Relaxed structures: Pmmn Ag3Sn(001) on P21/c La2SiO5(10-1)

5 cells of Ag3Sn(001) on 2 of La2SiO5(10-1), with [110] along [010]; the film is strained by +4.0% and −2.6% in the plane and −0.4% along its normal. The learned potential PET-MAD placed the film on the substrate, for up to three pairs of terminations. DFT then relaxed up to 6 Å on each side of the interface, with the rest of the substrate held and the rest of the film rigid, and the same atoms of each slab alone.

The interface (90 Ag, 48 La, 120 O, 24 Si and 30 Sn atoms), relaxed in r2SCAN+rVV10:
312
Lattice="7.5015 0 0 0 19.363 0 0 0 48" pbc="T T F"
O 0.63 5.784 7.122
O 0.63 15.466 7.122
O 3.933 2.327 7.397
O 3.933 12.009 7.397
O 2.765 9.475 7.549
O 2.765 19.157 7.549
O 5.666 4.455 7.674
O 5.666 14.136 7.674
O 6.577 9.468 7.776
O 6.577 19.149 7.776
La 2.704 4.431 7.963
La 0.912 8.067 8.043
La 2.704 14.112 7.963
La 0.912 17.749 8.043
Si 6.987 5.23 8.163
Si 6.987 14.911 8.163
Si 3.107 1.221 8.256
Si 3.107 10.903 8.256
La 6.189 2.09 8.439
La 6.189 11.771 8.439
La 4.736 8.185 8.457
La 4.736 17.867 8.457
O 2.886 6.65 8.743
O 2.886 16.331 8.743
O 1.835 1.996 8.858
O 1.835 11.678 8.858
O 6.573 6.587 9.014
O 6.573 16.269 9.014
O 0.354 4.16 9.069
O 0.354 13.842 9.069
O 4.261 0.769 9.375
O 4.261 10.451 9.375
O 3.221 4.271 10.244
O 3.221 13.953 10.244
O 7.186 0.875 10.544
O 0.989 8.155 10.543
O 7.186 10.556 10.544
O 0.989 17.836 10.543
O 5.615 2.994 10.71
O 5.615 12.675 10.71
O 4.704 7.979 10.8
O 4.704 17.66 10.8
La 1.105 2.954 11.055
La 1.105 12.635 11.055
La 2.807 6.578 11.187
La 2.807 16.26 11.187
Si 4.332 3.73 11.336
Si 4.332 13.412 11.336
Si 0.565 9.488 11.408
Si 0.565 19.169 11.408
La 6.574 6.623 11.546
La 6.574 16.304 11.546
La 4.902 0.577 11.678
La 4.902 10.259 11.678
O 1.84 0.545 12.038
O 0.968 5.253 11.953
O 1.84 10.227 12.038
O 0.968 14.934 11.953
O 3.47 2.673 12.238
O 4.744 5.077 12.168
O 3.47 12.355 12.238
O 4.744 14.759 12.168
O 6.971 8.917 12.497
O 6.971 18.598 12.497
O 0.531 2.815 13.434
O 0.531 12.496 13.434
O 4.032 9.059 13.693
O 4.032 18.74 13.693
O 2.757 6.654 13.763
O 2.757 16.336 13.763
O 5.646 1.493 13.898
O 5.646 11.175 13.898
O 6.553 6.493 13.98
O 6.553 16.174 13.98
La 2.596 1.499 14.268
La 2.596 11.18 14.268
La 0.935 5.102 14.381
La 0.935 14.784 14.381
Si 6.917 2.261 14.514
Si 6.917 11.942 14.514
Si 3.166 8.004 14.601
Si 3.166 17.686 14.601
La 4.686 5.163 14.734
La 4.686 14.844 14.734
La 6.347 8.767 14.847
La 6.347 18.448 14.847
O 2.802 3.772 15.135
O 2.802 13.454 15.135
O 1.895 8.772 15.217
O 1.895 18.454 15.217
O 0.281 1.207 15.422
O 6.508 3.611 15.352
O 0.281 10.888 15.422
O 6.508 13.292 15.352
O 4.281 7.45 15.681
O 4.281 17.132 15.681
O 3.22 1.348 16.618
O 3.22 11.03 16.618
O 0.994 5.188 16.947
O 7.221 7.592 16.878
O 0.994 14.87 16.947
O 7.221 17.274 16.878
O 5.607 0.027 17.083
O 5.607 9.708 17.083
O 4.699 5.026 17.165
O 4.699 14.708 17.165
La 1.155 0.032 17.452
La 1.155 9.714 17.452
La 2.816 3.636 17.566
La 2.816 13.317 17.566
Si 4.335 0.795 17.699
Si 4.335 10.476 17.699
Si 0.585 6.538 17.785
Si 0.585 16.219 17.785
La 6.566 3.697 17.918
La 6.566 13.378 17.918
La 4.905 7.3 18.032
La 4.905 16.982 18.032
O 0.948 2.306 18.319
O 0.948 11.987 18.319
O 1.856 7.306 18.401
O 1.856 16.987 18.401
O 4.744 2.144 18.537
O 4.744 11.826 18.537
O 3.47 9.422 18.606
O 3.47 19.103 18.606
O 6.971 5.984 18.866
O 6.971 15.665 18.866
O 0.531 9.563 19.803
O 0.531 19.245 19.803
O 2.761 3.716 20.123
O 4.026 6.126 20.052
O 4.03 15.783 20.065
O 2.787 13.378 20.15
O 6.558 3.548 20.347
O 5.662 8.247 20.307
O 6.565 13.214 20.348
O 5.645 17.926 20.261
La 2.593 8.233 20.636
La 2.594 17.892 20.616
La 0.941 2.144 20.739
La 0.945 11.859 20.761
Si 3.167 5.065 20.948
Si 6.942 9.005 20.915
Si 6.929 18.663 20.888
Si 3.181 14.736 20.986
La 4.713 2.209 21.099
La 4.7 11.916 21.104
La 6.379 5.833 21.237
La 6.395 15.522 21.234
O 2.836 0.818 21.471
O 1.899 5.832 21.58
O 2.816 10.508 21.555
O 1.897 15.471 21.607
O 0.315 17.564 21.712
O 6.518 0.625 21.771
O 0.32 7.968 21.829
O 6.537 10.357 21.766
O 4.283 4.514 22.029
O 4.296 14.194 22.073
O 3.287 17.724 22.912
O 3.19 8.051 22.964
O 0.979 2.212 23.231
O 7.232 4.668 23.228
O 7.209 14.323 23.234
O 1.002 11.923 23.338
O 5.603 6.737 23.428
O 5.695 16.46 23.435
O 4.668 11.798 23.547
O 4.673 2.136 23.552
La 2.808 0.616 23.834
La 1.291 6.655 23.858
La 2.841 10.366 23.913
La 1.276 16.438 23.871
Si 4.378 7.584 24.027
Si 4.411 17.232 24.022
Si 0.615 3.573 24.074
Si 0.549 13.277 24.173
La 6.628 0.736 24.323
La 4.715 4.336 24.336
La 6.56 10.495 24.27
La 4.885 14.112 24.394
O 0.93 18.707 24.376
O 1.972 4.328 24.528
O 4.786 9.009 24.694
O 0.953 8.965 24.815
O 1.818 14.068 24.774
O 4.771 18.638 24.779
O 3.57 16.149 24.896
O 3.525 6.541 24.959
O 7.019 3.023 25.17
O 6.902 12.715 25.199
Sn 0.92 8.755 26.966
Ag 1.731 14.463 27.131
Sn 6.943 16.42 27.096
Sn 3.923 12.399 27.224
Ag 4.71 18.388 27.237
Sn 2.45 0.961 27.273
Ag 3.208 6.789 27.264
Ag 0.219 2.838 27.369
Sn 5.53 4.868 27.513
Ag 6.173 10.552 27.512
Ag 0.623 5.849 27.945
Ag 5.058 1.897 28.041
Ag 2.869 3.854 28.005
Ag 5.895 7.733 27.997
Ag 3.49 9.616 27.984
Ag 1.323 11.529 27.995
Ag 6.545 13.507 27.95
Ag 4.373 15.413 27.959
Ag 2.049 17.375 27.973
Ag 7.343 19.29 28.015
Ag 2.8 13.531 29.628
Ag 0.577 15.429 29.599
Ag 5.838 17.327 29.646
Ag 1.341 1.848 29.744
Ag 2.063 7.735 29.703
Ag 3.568 19.283 29.706
Ag 6.599 3.791 29.817
Ag 4.284 5.835 29.78
Ag 7.372 9.611 29.836
Ag 5.029 11.657 29.785
Sn 1.694 4.825 30.529
Ag 6.952 6.736 30.549
Sn 4.697 8.708 30.518
Sn 0.2 12.546 30.518
Sn 3.2 16.387 30.525
Sn 6.196 0.881 30.567
Ag 3.938 2.855 30.57
Ag 2.45 10.621 30.575
Ag 5.46 14.493 30.551
Ag 0.943 18.304 30.555
Sn 2.444 0.923 32.305
Ag 0.194 2.861 32.334
Sn 5.444 4.795 32.305
Ag 3.195 6.734 32.334
Sn 0.943 8.668 32.305
Ag 6.195 10.606 32.334
Sn 3.944 12.54 32.305
Ag 1.694 14.479 32.334
Sn 6.944 16.413 32.305
Ag 4.695 18.351 32.334
Ag 5.067 1.9 33.197
Ag 2.821 3.821 33.197
Ag 0.566 5.772 33.197
Ag 5.821 7.694 33.197
Ag 3.567 9.645 33.197
Ag 1.32 11.566 33.197
Ag 6.568 13.518 33.197
Ag 4.321 15.439 33.197
Ag 2.067 17.39 33.197
Ag 7.321 19.311 33.197
Ag 1.316 1.899 34.857
Ag 6.573 3.821 34.856
Ag 4.317 5.771 34.857
Ag 2.072 7.694 34.856
Ag 7.318 9.644 34.857
Ag 5.073 11.566 34.856
Ag 2.817 13.517 34.857
Ag 0.572 15.439 34.856
Ag 5.817 17.389 34.857
Ag 3.572 19.312 34.856
Sn 6.196 0.923 35.749
Ag 3.944 2.858 35.719
Sn 1.695 4.796 35.749
Ag 6.945 6.731 35.719
Sn 4.696 8.668 35.749
Ag 2.444 10.603 35.719
Sn 0.195 12.541 35.749
Ag 5.445 14.476 35.719
Sn 3.195 16.414 35.749
Ag 0.944 18.348 35.719
Sn 2.44 0.922 37.442
Sn 5.441 4.795 37.442
Sn 0.94 8.667 37.442
Sn 3.941 12.54 37.442
Sn 6.941 16.412 37.442
Ag 0.193 2.859 37.493
Ag 3.194 6.732 37.493
Ag 6.194 10.604 37.493
Ag 1.694 14.477 37.493
Ag 4.694 18.35 37.493
Ag 5.093 1.88 38.313
Ag 2.793 3.841 38.318
Ag 0.592 5.753 38.313
Ag 5.794 7.713 38.318
Ag 3.593 9.625 38.313
Ag 1.293 11.586 38.318
Ag 6.593 13.498 38.313
Ag 4.294 15.459 38.318
Ag 2.092 17.37 38.313
Ag 7.294 19.331 38.318
Ag 1.295 1.904 40.04
Ag 6.603 3.822 40.038
Ag 4.295 5.777 40.04
Ag 2.102 7.695 40.038
Ag 7.296 9.649 40.04
Ag 5.102 11.567 40.038
Ag 2.795 13.522 40.04
Ag 0.602 15.44 40.038
Ag 5.796 17.395 40.04
Ag 3.602 19.312 40.038
Ag 3.949 2.86 40.711
Ag 6.95 6.733 40.711
Ag 2.449 10.605 40.711
Ag 5.449 14.478 40.711
Ag 0.948 18.35 40.711
Sn 6.197 0.932 40.938
Sn 1.696 4.804 40.938
Sn 4.697 8.677 40.938
Sn 0.196 12.55 40.938
Sn 3.196 16.422 40.938

The strained slab of Pmmn Ag3Sn(001) alone (90 Ag and 30 Sn atoms), relaxed in r2SCAN+rVV10:
120
Lattice="7.5015 0 0 0 19.363 0 0 0 26.88" pbc="T T F"
Sn 2.453 0.918 6.56
Sn 5.453 4.791 6.56
Sn 0.952 8.664 6.561
Sn 3.953 12.536 6.56
Sn 6.954 16.409 6.56
Ag 0.202 2.854 6.764
Ag 3.202 6.726 6.765
Ag 6.203 10.6 6.764
Ag 1.702 14.472 6.765
Ag 4.704 18.345 6.764
Ag 5.046 1.891 7.418
Ag 2.861 3.814 7.417
Ag 0.544 5.765 7.417
Ag 5.861 7.688 7.417
Ag 3.545 9.636 7.417
Ag 1.362 11.559 7.418
Ag 6.545 13.51 7.418
Ag 4.362 15.433 7.418
Ag 2.045 17.381 7.417
Ag 7.363 19.305 7.417
Ag 1.346 1.861 9.144
Ag 6.553 3.842 9.144
Ag 4.347 5.732 9.144
Ag 2.052 7.715 9.144
Ag 7.348 9.607 9.145
Ag 5.053 11.588 9.143
Ag 2.847 13.48 9.144
Ag 0.551 15.461 9.143
Ag 5.847 17.352 9.144
Ag 3.552 19.333 9.143
Sn 6.201 0.914 9.948
Sn 1.699 4.787 9.948
Sn 4.7 8.659 9.948
Sn 0.2 12.532 9.948
Sn 3.2 16.405 9.948
Ag 3.949 2.85 9.963
Ag 6.95 6.722 9.962
Ag 2.45 10.595 9.963
Ag 5.45 14.467 9.964
Ag 0.948 18.34 9.962
Sn 2.447 0.913 11.717
Ag 0.198 2.851 11.745
Sn 5.448 4.785 11.717
Ag 3.198 6.723 11.745
Sn 0.947 8.658 11.717
Ag 6.199 10.596 11.745
Sn 3.948 12.53 11.717
Ag 1.698 14.469 11.745
Sn 6.948 16.403 11.717
Ag 4.699 18.341 11.745
Ag 5.071 1.889 12.609
Ag 2.824 3.811 12.608
Ag 0.57 5.762 12.609
Ag 5.825 7.683 12.608
Ag 3.571 9.635 12.609
Ag 1.324 11.556 12.608
Ag 6.571 13.507 12.609
Ag 4.325 15.428 12.608
Ag 2.071 17.38 12.609
Ag 7.325 19.301 12.608
Ag 1.32 1.889 14.269
Ag 6.577 3.811 14.268
Ag 4.321 5.761 14.269
Ag 2.076 7.684 14.268
Ag 7.321 9.634 14.269
Ag 5.076 11.556 14.268
Ag 2.821 13.507 14.269
Ag 0.576 15.429 14.268
Ag 5.821 17.379 14.269
Ag 3.576 19.301 14.268
Ag 3.948 2.848 15.131
Ag 6.949 6.72 15.131
Ag 2.448 10.593 15.131
Ag 5.448 14.466 15.131
Ag 0.948 18.338 15.131
Sn 6.2 0.913 15.16
Sn 1.699 4.786 15.16
Sn 4.699 8.658 15.16
Sn 0.198 12.531 15.16
Sn 3.199 16.404 15.16
Sn 2.444 0.912 16.854
Ag 0.197 2.849 16.905
Sn 5.445 4.784 16.854
Ag 3.198 6.722 16.905
Sn 0.944 8.657 16.854
Ag 6.198 10.594 16.905
Sn 3.944 12.53 16.854
Ag 1.697 14.467 16.905
Sn 6.945 16.402 16.854
Ag 4.698 18.34 16.905
Ag 5.097 1.87 17.724
Ag 2.797 3.83 17.73
Ag 0.596 5.742 17.724
Ag 5.798 7.703 17.73
Ag 3.596 9.615 17.724
Ag 1.297 11.576 17.73
Ag 6.597 13.488 17.724
Ag 4.298 15.448 17.73
Ag 2.096 17.36 17.724
Ag 7.298 19.321 17.73
Ag 6.606 3.812 19.45
Ag 2.106 7.684 19.45
Ag 5.106 11.557 19.45
Ag 0.605 15.43 19.45
Ag 3.606 19.302 19.45
Ag 1.298 1.894 19.451
Ag 4.299 5.766 19.451
Ag 7.3 9.639 19.451
Ag 2.799 13.512 19.451
Ag 5.799 17.384 19.451
Ag 3.953 2.85 20.122
Ag 6.954 6.722 20.122
Ag 2.453 10.595 20.122
Ag 5.453 14.468 20.122
Ag 0.952 18.34 20.122
Sn 6.201 0.921 20.35
Sn 1.7 4.794 20.35
Sn 4.7 8.667 20.35
Sn 0.2 12.539 20.35
Sn 3.2 16.412 20.35
